Relaxed structures from a DFT study of an O vacancy near the interface of amorphous Al2O3 on amorphous InGaZnO4

They can include metastable forms and reference structures, such as a clean host or a free molecule. Learned potentials proposed many of the starting structures, and made any amorphous part.

A reaction's end (Al52Ga20H2In20O157Zn20), relaxed in r2SCAN:
271
Lattice="11 0 0 0 11 0 0 0 25.6374" pbc="T T T"
O 7.583 9.509 0.229
O 0.286 9.937 0.245
Ga 8.299 3.804 0.349
In 2.588 3.961 0.487
Zn 3.57 0.549 0.648
O 5.695 7.229 0.607
Zn 6.922 0.267 0.667
In 3.586 7.546 1.045
Ga 5.696 5.343 1.074
O 8.953 5.378 1.133
O 1.409 7.738 1.114
In 9.415 9.11 1.061
O 5.853 3.262 1.182
In 10.954 6.168 1.188
O 3.841 5.419 1.286
O 3.106 2.212 1.627
O 9.1 2.698 1.623
O 3.356 9.826 1.572
Zn 0 2.911 1.654
O 0.425 0.99 1.752
Zn 1.481 9.655 1.843
O 0.94 4.49 2.185
O 5.822 0.303 2.341
O 9.661 7.572 2.547
O 8.816 10.614 2.479
Ga 5.808 2.134 2.571
O 6.386 5.586 2.864
Zn 8.451 5.848 2.995
Ga 10.389 0.315 3.101
O 4.307 7.715 3.068
Ga 2.852 2.033 3.423
Zn 8.86 2.888 3.523
O 0.423 9.742 3.503
In 4.293 9.892 3.466
O 1.058 6.73 3.698
O 7.169 2.091 3.822
O 4.601 2.692 3.889
Zn 4.998 4.702 3.98
Ga 1.347 4.884 3.974
Ga 10.749 8.002 3.985
O 2.919 0.363 4.13
In 7.395 10.929 4.135
Zn 2.884 7.132 4.247
O 9.356 4.559 4.276
In 6.031 7.335 4.298
O 1.643 3.011 4.358
O 6.041 9.398 4.447
O 10.114 1.476 4.499
O 3.212 5.201 4.561
O 7.932 6.897 4.999
Zn 1.632 10.205 5.039
O 2.974 8.836 5.123
Ga 5.71 2.419 5.506
O 6.173 4.228 5.534
O 8.776 10.064 5.49
Zn 0.117 2.962 5.658
O 10.659 8.125 5.785
O 6.586 0.891 5.942
O 0.851 4.91 5.89
In 8.27 4.988 5.977
O 5.064 6.826 6.127
In 2.791 4.041 6.373
In 9.776 0.547 6.503
O 4.134 2.321 6.585
In 8.67 8.241 6.609
Zn 0.282 6.526 6.741
O 0.835 10.746 6.726
In 3.869 8.284 6.938
O 9.712 2.631 7.031
Zn 2.723 0.93 7.108
O 1.483 2.526 7.168
O 4.132 10.392 7.307
Zn 5.638 5.389 7.38
O 9.399 6.293 7.393
O 1.741 7.668 7.607
In 6.34 10.818 7.67
O 7.417 4.427 7.805
O 7.025 8.805 7.801
Ga 0.805 9.28 7.881
O 3.984 4.503 8.026
O 8.423 0.405 8.148
In 8.073 2.546 8.516
O 6.06 1.873 8.643
Ga 4.394 2.709 8.555
O 10.103 9.024 8.594
In 0.239 3.034 8.799
Zn 8.533 5.501 9.034
O 4.177 8.316 9.049
O 3.305 1.164 9.117
Ga 3.856 10.213 9.211
O 5.908 6.101 9.269
O 1.936 9.75 9.34
O 10.935 1.091 9.51
O 9.435 3.796 9.647
Zn 2.24 7.586 9.579
In 6.288 8.136 9.659
O 5.673 10.388 9.811
O 1.691 3.865 10.012
In 9.34 10.92 10
Zn 1.625 0.499 10.121
Ga 9.98 7.878 10.108
O 8.307 7.055 10.218
Ga 4.68 5.269 10.34
O 4.528 3.404 10.379
O 0.475 6.891 10.362
Zn 6.093 1.263 10.555
O 8.048 1.5 10.582
O 3.186 6.39 10.763
Ga 2.877 2.971 11.198
O 9.767 9.346 11.276
In 1.2 5.297 11.596
O 2.177 1.36 11.709
In 9.192 2.83 11.718
O 3.364 9.341 11.834
O 5.881 8.467 11.929
O 5.429 5.91 12.013
Zn 7.52 6.256 11.958
Ga 4.209 7.494 11.968
O 5.193 1.218 12.23
O 10.966 3.64 12.256
O 8.125 4.518 12.383
Zn 4.98 10.319 12.366
O 2.838 4.207 12.534
O 10.121 1.039 12.738
Ga 0.942 1.223 13.055
Ga 9.798 8.905 13.07
O 8.291 7.735 13.185
Ga 2.283 9.097 13.341
Zn 4.343 4.888 13.432
O 0.544 8.241 13.41
O 3.265 7.328 13.512
O 0.592 5.575 13.64
Ga 5.91 2.032 13.679
O 7.768 2.161 13.731
Ga 6.676 8.414 13.738
O 1.514 10.716 13.948
O 5.873 3.837 14.016
Al 0.07 3.954 14.047
Al 7.756 4.037 14.04
O 6.218 10.165 14.03
O 0.998 2.478 14.35
Al 0.649 6.946 14.644
O 9.494 9.917 14.55
In 9.305 1.056 14.752
O 9.444 3.742 14.828
O 7.483 5.557 15.018
O 3.101 9.2 15.123
O 5.743 7.585 15.202
Al 3.65 7.479 15.331
O 5.304 1.433 15.366
O 4.133 5.671 15.356
O 10.197 7.203 15.592
Al 6.16 10.904 15.632
O 1.976 6.746 15.744
Al 1.935 10.397 15.702
Al 5.843 5.644 15.81
O 3.076 3.378 15.856
Al 9.825 8.951 16
Al 1.419 2.491 16.1
O 0.665 4.236 16.102
Al 2.455 5.026 16.103
Al 8.633 6.465 16.063
O 7.813 0.272 16.154
O 2.253 0.967 16.339
O 8.195 8.237 16.349
Al 4.593 2.723 16.439
O 0.428 9.643 16.42
O 10.542 1.837 16.487
Al 9.835 3.546 16.661
O 5.758 4.063 16.779
O 5.522 9.734 16.774
Al 6.511 8.204 16.902
O 8.086 2.746 17.227
O 8.923 5.098 17.181
O 6.67 6.375 17.335
O 3.972 7.638 17.301
Al 7.295 4.252 17.626
Al 7.921 1.076 17.715
O 2.707 10.11 17.71
Al 4.194 9.294 17.847
O 2.524 5.194 17.877
O 4.3 1.892 17.955
O 1.541 2.562 18.083
Al 0.941 9.556 18.147
Al 2.628 1.012 18.185
Al 2.743 6.86 18.35
O 10.293 3.469 18.509
O 6.513 0.5 18.628
Al 10.859 1.737 18.606
O 1.362 7.902 18.569
O 9.329 0.669 18.694
Al 1.154 4.277 18.655
O 6.756 8.48 18.685
O 10.202 9.071 18.702
O 0.892 0.212 18.846
O 0.108 5.705 18.916
Al 7.207 6.761 19.112
Al 9.451 5.003 19.237
O 7.468 4.699 19.329
O 8.936 6.791 19.314
Al 10.684 7.401 19.291
Al 5.121 1.462 19.504
O 4.573 9.328 19.627
Al 9.239 10.181 19.732
Al 6.467 9.949 19.792
O 3.381 0.801 19.914
O 3.467 6.744 19.972
H 7.85 1.317 20.205
O 5.951 6.378 20.313
O 1.868 4.25 20.372
O 0.395 1.927 20.456
O 5.933 2.822 20.467
Al 0.847 0.196 20.718
H 8.322 1.677 20.661
Al 4.885 7.77 20.712
Al 6.139 4.628 20.787
O 1.93 9.727 20.819
O 5.693 0.343 20.884
O 9.759 4.699 20.978
O 0.057 7.452 21.03
Al 3.668 10.332 20.964
Al 2.951 5.48 21.081
O 10.254 10.477 21.141
O 6.32 8.783 21.378
Al 1.269 3 21.485
O 4.373 4.58 21.663
Al 6.657 1.696 21.798
Al 0.057 5.77 21.831
Al 1.592 8.174 21.77
O 3.659 8.408 21.942
Al 7.689 9.676 22.027
O 1.842 6.331 22.166
O 7.16 4.913 22.306
O 8.257 2.489 22.389
O 0.979 0.45 22.525
O 2.671 2.449 22.492
Al 8.853 4.286 22.46
O 0.463 4.011 22.668
O 3.87 10.952 22.726
Al 4.142 3.333 22.897
Al 10.572 10.272 22.917
O 7.092 0.146 22.969
O 9.061 9.097 23.021
O 5.599 2.339 23.121
O 9.77 5.949 23.107
Al 2.46 0.844 23.283
O 0.738 8.873 23.277
O 5.014 6.553 23.513
Al 4.155 8.035 23.593
Al 6.535 5.814 23.704
Al 5.401 10.93 23.666
Al 9.27 7.479 23.781
Al 8.725 1.784 23.943
O 10.015 0.582 24.231
O 7.575 7.185 24.201
O 5.398 9.212 24.199
O 9.348 3.601 24.302
Al 0.126 3.968 24.366
O 4.073 3.494 24.663
O 2.838 8.124 24.732
O 2.155 0.54 24.95
Al 5.721 2.679 25.027
Al 1.048 8.422 25.012
O 6.67 4.647 25.085
O 5.216 0.836 25.213
O 7.501 1.994 25.218
O 1.011 5.196 25.231
O 10.267 7.684 25.241
Al 6.561 8.281 25.168
O 0.642 2.61 25.366
Al 0.467 0.772 25.523

A reaction's end (Al52Ga20H2In20O157Zn20), relaxed in r2SCAN:
271
Lattice="11 0 0 0 11 0 0 0 25.6374" pbc="T T T"
O 7.568 9.518 0.235
O 0.256 9.938 0.214
Ga 8.287 3.793 0.323
In 2.549 4.002 0.499
Zn 6.923 0.283 0.699
Zn 3.483 0.604 0.688
O 5.706 7.231 0.656
In 3.58 7.577 1.016
Ga 5.67 5.346 1.091
O 8.944 5.37 1.104
O 1.401 7.745 1.081
In 9.402 9.112 1.054
O 5.8 3.277 1.204
In 10.935 6.175 1.166
O 3.814 5.453 1.286
O 9.078 2.706 1.621
Zn 10.983 2.918 1.635
O 3.327 9.851 1.57
O 0.376 0.987 1.725
O 3.03 2.254 1.653
Zn 1.449 9.663 1.818
O 0.917 4.504 2.176
O 5.823 0.314 2.378
O 9.646 7.569 2.535
O 8.787 10.618 2.473
Ga 5.801 2.148 2.59
O 6.372 5.588 2.876
Zn 8.436 5.841 2.97
Ga 10.362 0.32 3.093
O 4.285 7.739 3.057
Ga 2.833 2.054 3.451
Zn 8.859 2.897 3.524
O 0.404 9.747 3.49
In 4.264 9.905 3.471
O 1.046 6.742 3.689
O 7.16 2.118 3.84
O 4.587 2.7 3.904
Zn 4.983 4.713 3.995
Ga 1.326 4.899 3.976
Ga 10.731 8.005 3.977
O 2.89 0.378 4.145
In 7.369 10.939 4.141
Zn 2.872 7.144 4.241
O 9.352 4.578 4.265
In 6.015 7.349 4.284
O 1.613 3.033 4.365
O 10.103 1.481 4.494
O 6.011 9.41 4.463
O 3.196 5.211 4.565
O 7.915 6.912 4.995
Zn 1.599 10.204 5.045
O 2.953 8.847 5.128
Ga 5.713 2.438 5.518
O 6.165 4.249 5.542
O 8.76 10.074 5.482
Zn 0.12 2.972 5.675
O 10.643 8.14 5.777
O 0.847 4.934 5.905
O 6.585 0.908 5.956
In 8.273 5.007 5.97
O 5.05 6.84 6.117
In 2.789 4.076 6.397
In 9.763 0.555 6.495
O 4.139 2.352 6.597
In 8.649 8.249 6.592
Zn 0.276 6.555 6.749
O 0.818 10.755 6.741
In 3.872 8.308 6.936
O 9.724 2.635 7.036
Zn 2.737 0.947 7.109
O 1.495 2.542 7.179
O 4.135 10.412 7.314
Zn 5.651 5.404 7.362
O 9.389 6.319 7.389
O 1.73 7.694 7.622
In 6.346 10.839 7.689
O 7.433 4.428 7.797
O 7.034 8.827 7.811
Ga 0.805 9.307 7.92
O 4 4.528 8.047
O 8.434 0.417 8.156
In 8.087 2.555 8.529
Ga 4.404 2.722 8.565
O 6.071 1.891 8.666
O 10.118 9.057 8.668
In 0.247 3.053 8.807
Zn 8.528 5.524 9.033
O 4.193 8.332 9.044
O 3.313 1.182 9.116
O 5.945 6.122 9.242
Ga 3.866 10.227 9.225
O 1.952 9.773 9.361
O 10.929 1.131 9.572
Zn 2.255 7.59 9.582
O 9.443 3.816 9.652
In 6.309 8.153 9.669
O 5.68 10.411 9.823
O 1.688 3.914 10.013
In 9.353 10.906 10.009
Zn 1.635 0.526 10.12
O 8.33 7.064 10.242
Ga 9.995 7.907 10.188
Ga 4.701 5.286 10.295
O 4.531 3.422 10.388
O 0.498 6.922 10.406
Zn 6.104 1.282 10.586
O 8.064 1.498 10.594
O 3.22 6.399 10.748
Ga 2.869 3.011 11.192
O 9.775 9.372 11.354
In 1.197 5.326 11.632
O 2.188 1.395 11.7
In 9.239 2.816 11.707
O 3.408 9.338 11.828
Ga 4.25 7.504 11.946
O 5.919 8.476 11.922
O 5.467 5.909 11.981
Zn 7.564 6.246 11.976
O 5.21 1.251 12.269
O 0.008 3.623 12.272
O 8.158 4.491 12.377
Zn 5.007 10.338 12.402
O 2.821 4.224 12.55
O 10.124 1.04 12.788
Ga 0.955 1.241 13.045
O 8.331 7.728 13.211
Ga 9.815 8.935 13.171
Ga 2.298 9.058 13.309
Zn 4.34 4.939 13.377
O 3.286 7.282 13.475
O 0.556 8.234 13.45
Ga 5.905 2.079 13.725
O 0.55 5.586 13.679
Ga 6.712 8.407 13.735
O 7.756 2.161 13.778
O 1.57 10.718 13.875
Al 7.835 4.014 14.04
O 6.291 10.168 14.021
Al 0.109 3.937 14.066
O 5.893 3.915 14.076
O 1.046 2.467 14.365
Al 0.634 6.954 14.706
O 9.514 9.895 14.692
In 9.315 1.039 14.799
O 9.494 3.68 14.838
O 7.567 5.523 15
O 5.745 7.535 15.134
O 3.166 9.19 15.06
O 4.142 5.634 15.335
Al 3.691 7.456 15.295
O 5.312 1.397 15.376
Al 2.003 10.406 15.602
Al 6.222 10.885 15.632
Al 5.87 5.43 15.667
O 2.012 6.733 15.739
O 10.22 7.206 15.713
O 3.1 3.344 15.886
Al 1.45 2.461 16.118
O 0.706 4.214 16.135
Al 2.495 5.006 16.096
Al 8.632 6.458 16.112
O 7.836 0.295 16.227
Al 9.853 8.945 16.212
O 2.299 0.935 16.339
O 0.571 9.602 16.329
O 8.154 8.201 16.397
O 10.587 1.811 16.512
Al 4.582 2.639 16.477
Al 9.862 3.513 16.675
O 5.58 9.704 16.742
O 5.763 3.952 16.766
Al 6.436 8.07 16.843
O 8.118 2.755 17.243
O 8.968 5.061 17.188
O 4.01 7.64 17.249
O 6.691 6.217 17.259
Al 7.29 4.261 17.597
O 2.804 10.101 17.737
Al 7.917 1.113 17.788
O 2.564 5.192 17.871
Al 4.289 9.277 17.851
O 4.308 1.825 18.004
Al 1.075 9.529 18.035
O 1.585 2.527 18.098
Al 2.658 0.963 18.204
Al 2.8 6.863 18.317
O 10.233 9.05 18.368
O 10.352 3.463 18.514
Al 10.915 1.744 18.633
Al 1.178 4.275 18.612
O 1.405 7.894 18.583
O 6.471 8.264 18.647
O 6.523 0.505 18.704
O 0.901 0.143 18.824
O 9.344 0.788 18.776
O 0.119 5.701 18.87
Al 7.181 6.656 19.079
Al 9.458 4.992 19.174
O 8.922 6.797 19.189
Al 10.674 7.385 19.161
O 7.46 4.679 19.313
H 8.065 9.555 19.269
Al 5.1 1.423 19.571
O 4.622 9.401 19.618
Al 9.452 10.216 19.552
Al 6.49 9.935 19.718
O 3.568 6.769 19.918
O 3.33 0.774 19.995
O 1.878 4.282 20.345
O 6.023 6.332 20.399
O 0.468 1.879 20.454
O 5.954 2.772 20.498
Al 5.035 7.803 20.598
Al 0.98 0.148 20.695
Al 6.139 4.581 20.817
O 9.721 4.695 20.931
O 10.931 7.448 20.931
O 2.025 9.651 20.878
O 5.645 0.302 20.961
Al 2.977 5.532 21.023
O 10.415 10.271 21.008
Al 3.767 10.279 21.056
H 8.13 10.88 21.063
O 6.59 8.834 21.214
Al 1.293 3.021 21.45
O 4.35 4.579 21.652
Al 1.384 8.183 21.7
Al 0.005 5.767 21.762
Al 6.593 1.652 21.863
O 4.006 8.497 21.904
O 1.82 6.42 22.048
Al 7.624 9.824 22.208
O 8.239 2.372 22.28
O 7.153 4.848 22.337
Al 8.829 4.205 22.399
O 0.966 0.409 22.51
O 2.645 2.467 22.51
O 0.46 4.043 22.616
O 3.838 10.971 22.82
Al 4.106 3.37 22.925
Al 10.547 10.27 22.852
O 9.036 9.144 23.031
O 9.775 5.972 23.07
O 6.961 0.184 23.188
O 5.578 2.41 23.159
O 0.651 8.832 23.246
Al 2.416 0.867 23.297
O 4.998 6.498 23.595
Al 4.173 8.004 23.564
Al 6.542 5.792 23.716
Al 9.264 7.494 23.752
Al 5.298 10.908 23.823
Al 8.652 1.75 23.899
O 9.969 0.576 24.176
O 9.298 3.584 24.203
O 7.566 7.19 24.187
Al 0.083 3.98 24.314
O 5.38 9.182 24.259
O 4.023 3.518 24.69
O 2.815 8.13 24.67
O 2.099 0.574 24.961
Al 1.023 8.417 24.983
Al 5.682 2.707 25.052
O 6.656 4.645 25.112
O 7.479 2.02 25.226
O 0.974 5.195 25.202
O 10.241 7.681 25.233
Al 6.564 8.26 25.2
O 5.16 0.878 25.306
O 0.552 2.617 25.332
Al 0.4 0.78 25.496

A reaction's end (Al52Ga20H2In20O157Zn20), relaxed in HSE06:
271
Lattice="11 0 0 0 11 0 0 0 25.6374" pbc="T T T"
O 7.58 9.493 0.222
O 0.262 9.926 0.228
Ga 8.301 3.8 0.329
In 2.597 3.964 0.471
Zn 6.884 0.24 0.638
Zn 3.554 0.557 0.631
O 5.678 7.239 0.573
In 3.581 7.554 1.021
In 9.404 9.092 1.05
Ga 5.686 5.356 1.053
O 8.963 5.371 1.106
O 1.405 7.727 1.087
O 5.841 3.259 1.173
O 3.835 5.431 1.246
In 10.955 6.156 1.158
O 3.076 2.222 1.617
O 9.095 2.715 1.619
Zn 0.001 2.904 1.624
O 3.344 9.828 1.558
O 0.402 0.974 1.729
Zn 1.468 9.655 1.815
O 0.924 4.492 2.183
O 5.806 0.306 2.314
O 9.672 7.559 2.522
O 8.819 10.576 2.491
Ga 5.818 2.127 2.557
O 6.369 5.605 2.843
Zn 8.442 5.833 2.961
O 4.301 7.724 3.042
Ga 10.384 0.302 3.088
Ga 2.857 2.031 3.416
In 4.285 9.895 3.437
Zn 8.857 2.87 3.523
O 0.428 9.736 3.488
O 1.073 6.729 3.691
O 7.169 2.058 3.81
O 4.609 2.678 3.873
Zn 5.008 4.687 3.972
Ga 1.363 4.884 3.961
Ga 10.761 7.992 3.953
O 2.917 0.356 4.105
In 7.392 10.919 4.13
Zn 2.895 7.129 4.233
O 9.303 4.559 4.272
In 6.011 7.348 4.282
O 1.658 3.014 4.356
O 6.034 9.402 4.393
O 10.125 1.464 4.487
O 3.222 5.194 4.554
O 7.894 6.91 4.993
Zn 1.635 10.192 5.028
O 2.983 8.832 5.116
Ga 5.704 2.408 5.5
O 6.173 4.212 5.52
O 8.753 10.076 5.503
Zn 0.132 2.967 5.667
O 10.628 8.118 5.745
O 6.578 0.883 5.937
O 0.864 4.917 5.874
In 8.236 5.016 5.956
O 5.066 6.847 6.12
In 2.795 4.036 6.359
In 9.78 0.542 6.488
O 4.14 2.323 6.58
In 8.654 8.236 6.57
Zn 0.278 6.542 6.714
O 0.832 10.739 6.72
In 3.865 8.297 6.926
O 9.739 2.599 7.039
Zn 2.739 0.946 7.115
O 1.494 2.542 7.179
O 4.152 10.396 7.288
Zn 5.629 5.402 7.387
O 9.389 6.31 7.363
O 1.733 7.695 7.607
In 6.37 10.822 7.666
O 7.43 4.432 7.785
O 7.059 8.817 7.81
Ga 0.823 9.309 7.912
O 3.986 4.495 7.995
O 8.441 0.419 8.145
In 8.09 2.554 8.506
Ga 4.414 2.721 8.556
O 10.136 9.053 8.641
O 6.083 1.891 8.655
In 0.249 3.011 8.811
Zn 8.562 5.504 9.01
O 4.194 8.328 9.019
O 3.33 1.17 9.113
Ga 3.885 10.225 9.177
O 5.907 6.11 9.279
O 1.977 9.768 9.347
O 10.972 1.085 9.549
O 9.443 3.784 9.632
Zn 2.254 7.592 9.577
In 6.288 8.137 9.643
O 5.693 10.385 9.78
O 1.668 3.881 10.022
In 9.371 10.913 9.976
Ga 9.988 7.893 10.136
Zn 1.669 0.503 10.157
O 8.329 7.047 10.218
O 4.511 3.433 10.37
Ga 4.697 5.29 10.377
O 0.486 6.91 10.392
Zn 6.14 1.234 10.557
O 8.095 1.485 10.588
O 3.214 6.425 10.769
Ga 2.867 3.006 11.196
O 9.757 9.36 11.298
In 1.194 5.313 11.608
O 2.185 1.398 11.738
In 9.2 2.826 11.73
O 5.878 8.479 11.932
O 3.361 9.35 11.887
O 5.441 5.925 12.034
Zn 7.541 6.249 11.964
Ga 4.212 7.513 11.992
O 5.248 1.217 12.239
O 10.951 3.672 12.254
O 8.125 4.5 12.396
Zn 4.969 10.33 12.411
O 2.845 4.251 12.516
O 10.145 1.085 12.804
Ga 0.968 1.241 13.101
Ga 9.792 8.905 13.089
O 8.284 7.742 13.191
Zn 4.346 4.901 13.448
O 0.538 8.245 13.444
Ga 2.278 9.092 13.379
O 3.275 7.329 13.536
Ga 5.924 2.037 13.701
O 0.599 5.579 13.659
Ga 6.67 8.414 13.745
O 7.777 2.167 13.774
O 5.876 3.84 14.029
Al 0.06 3.962 14.034
O 1.524 10.724 13.978
Al 7.764 4.037 14.058
O 6.213 10.159 14.057
O 1.031 2.528 14.364
O 9.49 9.917 14.567
Al 0.646 6.942 14.67
In 9.302 1.052 14.78
O 9.458 3.77 14.843
O 7.485 5.552 15.036
O 5.748 7.581 15.212
O 3.087 9.189 15.15
O 5.306 1.433 15.38
O 4.136 5.669 15.377
Al 3.647 7.472 15.351
O 10.189 7.199 15.607
Al 1.933 10.395 15.733
Al 6.162 10.905 15.653
Al 5.846 5.635 15.822
O 1.976 6.736 15.762
O 3.082 3.38 15.886
Al 9.823 8.944 16.008
Al 1.419 2.501 16.122
Al 2.459 5.024 16.132
Al 8.624 6.463 16.086
O 7.811 0.277 16.172
O 0.674 4.239 16.175
O 2.244 0.971 16.355
O 8.195 8.235 16.365
O 0.421 9.637 16.436
O 10.538 1.841 16.477
Al 4.596 2.72 16.458
Al 9.848 3.551 16.671
O 5.763 4.058 16.792
O 5.521 9.73 16.785
Al 6.507 8.197 16.908
O 8.091 2.747 17.239
O 8.925 5.095 17.198
O 6.676 6.37 17.34
O 3.97 7.638 17.311
Al 7.3 4.25 17.633
Al 7.922 1.082 17.73
O 2.699 10.107 17.711
Al 4.188 9.293 17.849
O 2.532 5.198 17.9
O 4.298 1.883 17.968
O 1.538 2.554 18.102
Al 2.624 1.01 18.196
Al 0.934 9.552 18.161
Al 2.74 6.864 18.362
O 10.294 3.467 18.519
O 6.514 0.496 18.637
Al 10.862 1.739 18.623
Al 1.143 4.28 18.639
O 1.357 7.901 18.584
O 9.33 0.676 18.705
O 6.745 8.47 18.69
O 10.199 9.069 18.713
O 0.889 0.208 18.854
O 0.101 5.706 18.919
Al 7.204 6.754 19.117
Al 9.447 5.005 19.236
O 7.461 4.701 19.334
O 8.931 6.789 19.314
Al 10.675 7.398 19.296
Al 5.118 1.447 19.513
O 4.569 9.327 19.625
Al 9.236 10.182 19.732
Al 6.457 9.942 19.791
O 3.382 0.782 19.917
O 3.472 6.746 19.978
H 7.832 1.232 20.24
O 5.95 6.374 20.319
O 1.859 4.255 20.368
O 0.396 1.92 20.464
O 5.93 2.818 20.466
Al 0.837 0.189 20.722
H 8.298 1.642 20.665
Al 4.89 7.769 20.711
Al 6.136 4.624 20.788
O 1.912 9.716 20.817
O 5.699 0.339 20.892
O 9.751 4.698 20.976
O 0.042 7.443 21.032
Al 3.649 10.308 20.965
Al 2.948 5.478 21.076
O 10.243 10.479 21.143
O 6.323 8.786 21.367
Al 1.268 3.004 21.475
O 4.365 4.571 21.663
Al 6.661 1.698 21.784
Al 0.052 5.761 21.822
Al 1.572 8.167 21.763
O 3.661 8.426 21.928
Al 7.689 9.682 22.016
O 1.837 6.334 22.153
O 7.15 4.908 22.308
O 8.251 2.495 22.372
O 0.969 0.436 22.524
O 2.659 2.443 22.489
Al 8.846 4.288 22.456
O 0.462 4.013 22.656
O 3.857 10.953 22.716
Al 4.139 3.314 22.885
Al 10.561 10.264 22.912
O 7.108 0.157 22.963
O 9.052 9.09 23.009
O 5.587 2.307 23.112
O 9.767 5.943 23.1
Al 2.447 0.837 23.274
O 0.723 8.863 23.268
O 5.022 6.585 23.488
Al 4.156 8.062 23.578
Al 5.4 10.961 23.631
Al 6.527 5.821 23.696
Al 9.269 7.475 23.767
Al 8.703 1.773 23.921
O 9.995 0.575 24.213
O 7.575 7.184 24.187
O 5.404 9.238 24.174
O 9.339 3.595 24.283
Al 0.119 3.95 24.349
O 4.073 3.487 24.647
O 2.838 8.136 24.716
O 2.137 0.532 24.938
Al 5.716 2.675 25.023
Al 1.04 8.419 24.998
O 6.66 4.658 25.084
Al 6.554 8.283 25.136
O 5.206 0.836 25.198
O 7.492 2.002 25.203
O 1.012 5.16 25.227
O 10.262 7.676 25.227
O 0.62 2.591 25.343
Al 0.446 0.762 25.502
